Relaxed crystal structures

LaPSe4 (I41/acd), relaxed in HSE06:
{"group": "I4_1/acd", "origin": 2, "cell": {"a": 11.658, "c": 20.434}, "sites": [["La", "8a", 0, 0.25, 0.375], ["La", "8b", 0, 0.25, 0.125], ["P", "16e", 0.037, 0, 0.25], ["Se", "32g", 0.1384, 0.1594, 0.2486], ["Se", "32g", 0.9317, 0.0015, 0.339]]}

LaSbS4 (Pc), relaxed in HSE06:
{"group": "Pc", "cell": {"a": 8.056, "b": 4.083, "c": 8.371, "beta": 91.71}, "sites": [["La", "2a", 0.265, 0.9444, 0], ["Sb", "2a", 0.7018, 0.5641, 0.331], ["S", "2a", 0.3848, 0.5258, 0.2652], ["S", "2a", 0.639, -0.049, 1.0086], ["S", "2a", 0.0115, 0.4096, 0.0286], ["S", "2a", 0.0098, 0.1213, 0.234]]}

ScPSe4 (C2/m), relaxed in HSE06:
{"group": "C2/m", "cell": {"a": 11.661, "b": 8.112, "c": 7.629, "beta": 90.96}, "sites": [["Sc", "4g", 0, 0.245, 0], ["P", "4i", 0.2007, 0, 0.8439], ["Se", "8j", 0.1309, 0.2211, 0.7196], ["Se", "4i", 0.1426, 0, 0.1194], ["Se", "4i", 0.3934, 0, 0.8141]]}

ScPSe4 (C2/m), relaxed in HSEsol:
{"group": "C2/m", "cell": {"a": 11.615, "b": 7.954, "c": 6.812, "beta": 91.26}, "sites": [["Sc", "4g", 0, 0.2457, 0], ["P", "4i", 0.2004, 0, 0.8303], ["Se", "8j", 0.1305, 0.2241, 0.69], ["Se", "4i", 0.1429, 0, 0.1374], ["Se", "4i", 0.3929, 0, 0.7919]]}

AcBiO4 (Cmc21), relaxed in HSE06:
{"group": "Cmc2_1", "cell": {"a": 4.156, "b": 15.221, "c": 5.856}, "sites": [["Ac", "4a", 0, 0.831, 0.46], ["Bi", "4a", 0, 0.4148, 0.0052], ["O", "4a", 0, 0.3319, 0.732], ["O", "4a", 0, 0.3035, 0.2093], ["O", "4a", 0, 0.4637, 0.3582], ["O", "4a", 0, 0.9125, 0.0459]]}

AcBiO4 (Cmcm), relaxed in HSE06:
{"group": "Cmcm", "cell": {"a": 4.185, "b": 15.858, "c": 5.772}, "sites": [["Ac", "4c", 0, 0.8207, 0.75], ["Bi", "4c", 0, 0.4098, 0.25], ["O", "8f", 0, 0.3146, 0.0037], ["O", "4b", 0, 0.5, 0], ["O", "4c", 0, 0.8927, 0.25]]}

LaSbS4 (I41/a), relaxed in HSE06:
{"group": "I4_1/a", "origin": 2, "cell": {"a": 6.436, "c": 14.566}, "sites": [["La", "4b", 0, 0.25, 0.625], ["Sb", "4a", 0, 0.25, 0.125], ["S", "16f", 0.1713, 0.9945, 0.2126]]}

LaBiO4 (Cmc21), relaxed in HSE06:
{"group": "Cmc2_1", "cell": {"a": 4.102, "b": 15.34, "c": 5.673}, "sites": [["La", "4a", 0, 0.8214, 0.455], ["Bi", "4a", 0, 0.4146, 0.0048], ["O", "4a", 0, 0.3292, 0.7277], ["O", "4a", 0, 0.3023, 0.2163], ["O", "4a", 0, 0.4639, 0.3614], ["O", "4a", 0, 0.9038, 0.0493]]}

BiScO4 (I-4m2), relaxed in HSE06:
{"group": "I-4m2", "cell": {"a": 4.055, "c": 10.586}, "sites": [["Bi", "2a", 0, 0, 0], ["Sc", "2c", 0, 0.5, 0.25], ["O", "4e", 0, 0, 0.1945], ["O", "4f", 0, 0.5, 0.0463]]}

ScPSe4 (P21), relaxed in HSE06:
{"group": "P2_1", "cell": {"a": 6.373, "b": 6.722, "c": 8.065, "beta": 86.79}, "sites": [["Sc", "2a", 0.2067, 0.25, 0.0481], ["P", "2a", 0.3059, 0.7097, 0.823], ["Se", "2a", 0.11, 0.9794, 0.7941], ["Se", "2a", 0.0715, 0.479, 0.7743], ["Se", "2a", 0.3903, 0.6543, 0.0814], ["Se", "2a", 0.5925, 0.7053, 0.6672]]}

ScAsS4 (P-1), relaxed in HSE06:
{"group": "P-1", "cell": {"a": 6.432, "b": 6.683, "c": 7.559, "alpha": 87.81, "beta": 88.14, "gamma": 78.8}, "sites": [["Sc", "2i", 0.2009, 0.1915, 0.058], ["As", "2i", 0.3239, 0.7596, 0.832], ["S", "2i", 0.0763, 0.0253, 0.7742], ["S", "2i", 0.1244, 0.5333, 0.8257], ["S", "2i", 0.3922, 0.2802, 0.3267], ["S", "2i", 0.4186, 0.8006, 0.1001]]}
